Relaxed surfaces of Sn4ZrAl2O13 (P2/m)

Miller indices refer to the conventional cell with roughly a = 28.3 Å, b = 3.1 Å, c = 10.6 Å, beta = 97.7°. A slab's termination, or an adsorbate's site, needn't be the most stable one. Unless it was free, the lattice is the bulk crystal's, which may come from another functional.

A (001) slab (8 Al, 52 O, 16 Sn and 4 Zr atoms), relaxed in r2SCAN with the first 35 atoms held:
80
Lattice="3.1562 0 0 0 28.2427 0 0 0 26.8652" pbc="T T F"
O 0 7.722 11.351
O 0 18.894 11.443
O 0 4.346 11.464
Sn 1.578 25.698 11.456
Al 1.578 19.635 11.81
O 1.578 27.708 11.88
O 1.578 16.549 12.049
Sn 0 0.761 12.113
O 1.578 13.269 12.264
O 1.578 2.054 12.352
O 0 25.362 12.731
Sn 1.578 4.094 12.759
O 0 11.086 12.932
O 0 22.069 12.885
O 1.578 6.121 13.171
Sn 0 7.436 13.414
Al 0 13.024 13.354
O 1.578 8.749 13.597
O 1.578 19.914 13.571
O 0 14.816 13.89
O 0 3.786 14.033
Al 1.578 21.812 13.961
O 0 0.3 14.124
Sn 1.578 16.164 14.079
Al 1.578 10.517 14.197
O 0 17.513 14.267
O 1.578 12.415 14.586
O 1.578 23.58 14.56
Sn 0 24.893 14.743
Al 0 19.305 14.804
O 1.578 26.208 14.986
O 0 21.243 15.226
O 0 10.26 15.272
O 0 6.967 15.426
Sn 1.578 28.235 15.399
O 0 1.162 7.524
Sn 1.578 1.341 8.715
O 0 8.348 8.813
O 1.578 3.446 8.921
O 1.578 5.933 9.445
Sn 0 4.668 9.487
O 1.578 17.325 9.493
Sn 1.578 8.071 9.975
O 0 14.815 10.003
O 0 1.236 10.096
O 0 12.201 10.164
O 0 25.964 10.249
Zr 1.578 13.588 10.355
Zr 0 16.945 10.6
O 1.578 21.07 10.709
O 1.578 23.636 10.708
O 1.578 10.015 10.79
Sn 0 22.414 10.96
Al 0 10.715 11.166
O 1.578 2.061 15.907
O 1.578 19.041 15.89
Sn 0 3.352 15.991
O 1.578 15.874 16.124
Al 1.578 12.813 16.345
O 1.578 4.533 16.463
O 0 13.456 16.698
O 0 28.106 16.691
O 0 24.642 16.764
Sn 1.578 6.653 16.858
Al 0 21.703 16.985
Sn 0 9.994 17.204
O 1.578 22.359 17.335
O 1.578 11.321 17.429
O 1.578 8.742 17.469
Zr 0 15.471 17.571
Zr 1.578 18.819 17.808
O 0 6.38 18.002
O 0 20.174 17.974
O 0 17.553 18.18
Sn 1.578 24.356 18.177
O 1.578 14.978 18.634
O 1.578 26.412 18.637
Sn 0 27.771 18.724
O 1.578 0.685 19.173
O 0 23.931 19.291

A (10-1) slab (8 Al, 52 O, 16 Sn and 4 Zr atoms), relaxed in r2SCAN:
80
Lattice="3.1562 0 0 0 28.8877 0 0 0 26.5355" pbc="T T F"
O 0 25.545 7.376
O 1.578 7.086 8.181
O 0 9.433 8.219
O 0 21.111 8.513
Sn 1.578 25.278 8.541
O 1.578 3.208 8.571
Al 0 7.665 8.631
Zr 1.578 10.628 8.907
O 0 11.948 8.943
O 1.578 14.5 9.377
Sn 0 4.048 9.47
O 1.578 27.14 9.51
Sn 1.578 20.621 9.635
O 0 24.551 9.752
Zr 0 13.687 10.225
O 1.578 5.158 10.26
O 0 7.562 10.489
Sn 0 28.094 10.461
O 1.578 9.794 10.639
O 0 19.693 10.654
O 1.578 22.32 10.815
O 1.578 0.393 10.916
O 0 2.761 11.126
Al 1.578 6.617 11.387
O 1.578 12.759 11.416
Sn 0 23.43 11.491
Al 0 9.136 11.608
O 0 15.287 11.704
O 1.578 17.562 11.875
O 0 26.982 12.131
Sn 1.578 2.135 12.239
O 1.578 24.589 12.168
O 0 5.92 12.305
Al 1.578 15.803 12.27
O 1.578 8.177 12.5
Sn 0 18.716 12.494
O 0 10.592 12.699
O 1.578 19.997 13.017
O 0 1.188 13.217
Sn 1.578 11.836 13.268
O 0 22.485 13.318
Sn 1.578 26.28 13.268
O 1.578 3.676 13.518
O 0 13.081 13.837
Sn 0 4.957 14.042
O 1.578 15.495 14.036
O 0 17.753 14.231
Al 1.578 7.87 14.266
Sn 1.578 21.538 14.297
O 0 25.578 14.404
O 1.578 27.971 14.368
O 1.578 6.111 14.661
O 0 8.386 14.831
Al 0 14.537 14.928
Sn 0 0.243 15.045
O 1.578 10.914 15.12
Al 1.578 17.056 15.148
O 0 20.912 15.41
O 1.578 23.28 15.619
O 1.578 1.353 15.72
O 0 3.98 15.881
O 1.578 13.879 15.897
O 0 16.111 16.046
Sn 0 24.466 16.075
Zr 0 9.986 16.31
O 1.578 18.515 16.276
O 0 28.01 16.783
Sn 1.578 3.052 16.9
O 1.578 25.421 17.025
Sn 0 19.625 17.065
O 1.578 9.173 17.158
O 0 11.725 17.593
Zr 1.578 13.045 17.628
Al 0 16.008 17.904
O 0 2.562 18.022
O 1.578 20.465 17.965
Sn 1.578 27.283 17.995
O 0 14.24 18.316
O 1.578 16.587 18.354
O 0 27.016 19.159

A (001) slab (8 Al, 52 O, 16 Sn and 4 Zr atoms), relaxed in r2SCAN with the first 39 atoms held:
80
Lattice="3.1562 0 0 0 28.2427 0 0 0 27.4519" pbc="T T F"
O 0 25.992 11.449
O 0 12.146 11.478
Zr 1.578 13.511 11.527
O 0 14.861 11.512
Zr 0 16.876 12.004
O 1.578 21.071 12.037
O 1.578 9.94 12.051
Sn 0 22.409 12.154
O 1.578 23.714 12.215
Al 0 10.684 12.466
O 0 7.722 12.626
O 0 4.346 12.738
O 0 18.894 12.717
Sn 1.578 25.698 12.73
Al 1.578 19.635 13.084
O 1.578 27.708 13.154
O 1.578 16.549 13.323
Sn 0 0.761 13.387
O 1.578 13.269 13.539
O 1.578 2.054 13.626
Sn 1.578 4.094 14.033
O 0 25.362 14.005
O 0 11.086 14.206
O 0 22.069 14.16
O 1.578 6.121 14.445
Al 0 13.024 14.628
Sn 0 7.436 14.688
O 1.578 19.914 14.845
O 1.578 8.749 14.871
O 0 14.816 15.165
Al 1.578 21.812 15.235
O 0 3.786 15.307
O 0 0.3 15.398
Sn 1.578 16.164 15.353
Al 1.578 10.517 15.471
O 0 17.513 15.541
O 1.578 23.58 15.834
O 1.578 12.415 15.86
Sn 0 24.893 16.017
O 0 22.749 7.52
O 0 1.555 8.742
Sn 1.578 22.899 8.72
O 1.578 24.98 8.961
O 1.578 27.484 9.395
Sn 0 26.234 9.474
Sn 1.578 1.378 9.918
O 0 8.332 10.071
O 0 22.638 10.085
O 1.578 3.457 10.32
O 1.578 5.947 10.703
Sn 0 4.68 10.767
O 1.578 17.208 10.834
Sn 1.578 8.038 11.231
O 0 1.073 11.329
Al 0 19.312 15.989
O 0 21.237 16.447
O 0 10.241 16.506
O 1.578 26.082 16.474
O 0 7.043 16.745
Sn 1.578 28.237 16.823
O 1.578 19.055 17.127
O 1.578 2.095 17.263
Sn 0 3.388 17.272
O 1.578 15.873 17.387
Al 1.578 12.864 17.612
O 1.578 4.584 17.715
O 0 13.495 17.977
O 0 27.993 17.977
Sn 1.578 6.693 18.159
Al 0 21.787 18.225
Sn 0 10.023 18.449
O 1.578 22.485 18.444
O 1.578 11.348 18.665
O 1.578 8.778 18.759
Zr 0 15.534 18.847
Zr 1.578 18.906 19.037
O 0 20.261 19.241
O 0 6.391 19.304
O 0 17.623 19.41
O 1.578 15.041 19.912

A (100) slab (8 Al, 52 O, 16 Sn and 4 Zr atoms), relaxed in r2SCAN with the first 54 atoms held:
80
Lattice="3.1562 0 0 0 10.6672 0 0 0 41.9042" pbc="T T F"
O 0 3.692 11.903
O 1.578 8.482 12.145
Sn 1.578 4.914 12.4
O 1.578 1.348 12.455
O 0 6.147 12.854
Sn 0 8.12 13.419
O 0 10.096 13.997
O 1.578 4.238 14.339
Sn 1.578 0.68 14.412
O 1.578 7.75 14.673
O 0 1.905 14.88
Sn 0 3.841 15.594
O 0 5.816 16.193
O 1.578 0.016 16.383
Sn 1.578 7.061 16.615
O 1.578 3.439 16.846
O 0 8.306 17.037
Sn 0 10.281 17.636
O 0 1.55 18.35
O 1.578 6.372 18.556
Sn 1.578 2.775 18.818
O 1.578 9.884 18.891
O 0 4.026 19.233
Sn 0 6.002 19.81
O 0 7.975 20.376
O 1.578 2.107 20.775
Sn 1.578 9.208 20.83
O 1.578 5.64 21.085
O 0 10.43 21.327
Sn 0 1.698 22.048
O 0 3.707 22.595
O 1.578 8.443 22.732
Sn 1.578 4.956 23.016
O 1.578 1.349 23.327
O 0 6.162 23.573
Sn 0 8.216 24.018
O 0 10.162 24.612
O 1.578 3.993 24.869
Al 1.578 0.528 25.004
O 1.578 7.929 25.331
Al 0 3.487 25.553
O 0 1.71 25.73
O 1.578 10.567 26.837
Al 1.578 8.785 26.889
O 0 4.281 27.129
Al 0 1.044 27.598
O 0 8.326 27.576
O 1.578 2.093 27.981
Zr 1.578 4.058 28.478
O 1.578 6.179 28.875
O 0 0.283 29.307
Zr 0 7.361 29.488
O 0 3.899 29.819
O 1.578 8.628 29.98
O 0 1.654 7.739
O 1.578 6.39 7.965
Al 0 0.057 8.332
Al 1.578 2.821 8.297
O 1.578 9.918 8.255
O 0 3.879 8.411
Sn 0 5.84 9.022
O 0 7.871 9.824
O 1.578 2.117 9.973
Sn 1.578 8.984 10.177
O 0 10.487 10.284
O 1.578 5.512 10.454
Sn 0 1.801 11.219
Sn 1.578 10.556 30.588
O 0 6.672 31.401
O 1.578 1.807 31.632
Zr 0 3.361 31.77
O 0 10.206 31.851
O 1.578 4.382 32.304
Zr 1.578 6.5 32.971
O 1.578 8.477 33.431
Al 0 9.566 33.544
Al 1.578 1.59 33.574
O 0 2.365 33.709
O 0 6.032 34.037
O 1.578 10.662 34.149

A (101) slab (16 Al, 104 O, 32 Sn and 8 Zr atoms), relaxed in r2SCAN with the first 126 atoms held:
160
Lattice="3.1562 0 0 0 31.4385 0 0 0 38.4699" pbc="T T F"
Zr 1.578 16.776 11.773
O 1.578 30.326 11.957
O 0 11.451 12.125
O 0 15.474 12.186
Sn 0 29.005 12.171
O 1.578 20.241 12.442
O 1.578 27.707 12.441
Al 1.578 25.841 12.471
O 1.578 23.922 12.743
O 0 1.133 12.967
O 0 4.654 13.182
Sn 1.578 11.502 13.452
O 1.578 13.59 13.469
Al 0 14.43 13.609
O 1.578 9.471 13.719
O 1.578 17.225 13.749
O 0 25.731 13.854
Sn 0 8.171 13.975
Al 0 23.764 14.109
O 1.578 6.886 14.215
O 0 21.895 14.206
O 0 29.431 14.21
Sn 1.578 4.843 14.483
Sn 1.578 20.562 14.483
O 1.578 2.8 14.75
O 0 11.694 14.756
O 0 19.229 14.759
Al 0 17.361 14.857
Sn 0 1.515 14.99
O 0 15.394 15.112
O 1.578 0.215 15.246
O 1.578 23.899 15.217
Al 0 26.695 15.356
O 1.578 27.534 15.497
Sn 1.578 29.623 15.513
O 0 5.032 15.783
O 0 8.553 15.998
O 1.578 17.202 16.222
O 1.578 13.417 16.525
Al 1.578 15.284 16.494
O 1.578 20.883 16.523
Sn 0 12.119 16.794
O 0 25.651 16.779
O 0 29.673 16.841
O 0 1.907 17.004
O 1.578 10.799 17.008
Zr 1.578 24.348 17.193
Sn 1.578 8.752 17.302
O 1.578 6.694 17.605
O 0 15.404 17.593
O 0 23.082 17.66
Sn 0 5.396 17.815
Al 1.578 18.058 17.787
O 0 18.878 17.883
Zr 0 21.02 17.876
O 1.578 4.097 18.032
Sn 1.578 2.062 18.309
O 1.578 0.02 18.492
O 0 8.891 18.605
O 0 12.355 18.847
Sn 0 30.21 18.873
O 1.578 21.011 19.207
O 1.578 28.91 19.214
O 1.578 17.058 19.256
O 1.578 24.957 19.263
O 0 2.174 19.623
Sn 0 15.758 19.597
O 0 5.638 19.865
O 1.578 14.509 19.978
Sn 1.578 12.467 20.161
O 1.578 10.433 20.438
Zr 0 24.948 20.594
O 0 27.089 20.587
Sn 0 9.134 20.655
Al 1.578 27.91 20.683
O 0 22.886 20.809
O 1.578 7.836 20.865
O 0 30.564 20.877
Sn 1.578 5.777 21.168
Zr 1.578 21.619 21.277
O 1.578 3.73 21.462
O 0 12.622 21.465
O 0 16.294 21.629
Sn 0 2.41 21.676
O 0 20.317 21.691
O 1.578 1.112 21.945
O 1.578 25.084 21.947
Al 1.578 30.684 21.975
O 1.578 28.765 22.248
O 0 5.976 22.472
O 0 9.497 22.686
Sn 1.578 16.345 22.956
O 1.578 18.433 22.973
Al 0 19.273 23.114
O 1.578 14.314 23.224
O 1.578 22.068 23.253
O 0 30.574 23.358
Sn 0 13.014 23.48
Al 0 28.607 23.613
O 0 2.835 23.714
O 1.578 11.729 23.72
O 0 26.738 23.711
Sn 1.578 9.686 23.987
Sn 1.578 25.405 23.987
O 1.578 7.643 24.255
O 0 16.537 24.26
O 0 24.073 24.264
Al 0 22.204 24.361
Sn 0 6.358 24.495
O 0 20.237 24.616
O 1.578 28.742 24.721
O 1.578 5.058 24.751
Al 0 0.099 24.861
O 1.578 0.939 25.001
Sn 1.578 3.028 25.018
O 0 9.876 25.288
O 0 13.396 25.503
O 1.578 22.045 25.727
O 1.578 18.261 26.029
Al 1.578 20.127 25.999
O 1.578 25.726 26.028
O 0 3.078 26.345
Sn 0 16.962 26.299
O 0 30.494 26.284
O 1.578 15.642 26.512
Zr 1.578 29.191 26.697
O 0 28.79 7.516
O 1.578 1.702 7.717
Sn 0 0.703 8.4
O 1.578 26.549 8.747
Sn 1.578 28.762 8.708
O 1.578 30.851 8.902
Sn 0 25.483 9.467
O 1.578 24.14 9.698
O 1.578 20.119 9.785
O 0 28.644 10.157
O 0 1.24 10.439
Zr 0 20.095 10.954
O 0 22.282 11.022
O 0 17.869 11.059
Al 1.578 23.032 11.176
O 0 25.772 11.402
Sn 1.578 0.873 11.709
Sn 1.578 13.656 26.76
O 0 20.196 27.068
Al 1.578 22.936 27.294
O 0 23.685 27.448
O 0 28.099 27.41
Zr 0 25.873 27.516
O 0 13.289 28.031
O 0 17.324 28.313
O 1.578 25.849 28.685
O 1.578 21.828 28.772
Sn 0 20.485 29.003
O 1.578 15.117 29.568
O 1.578 19.419 29.723
Sn 1.578 17.206 29.762
Sn 0 13.826 30.07
O 1.578 12.828 30.753
O 0 17.178 30.954
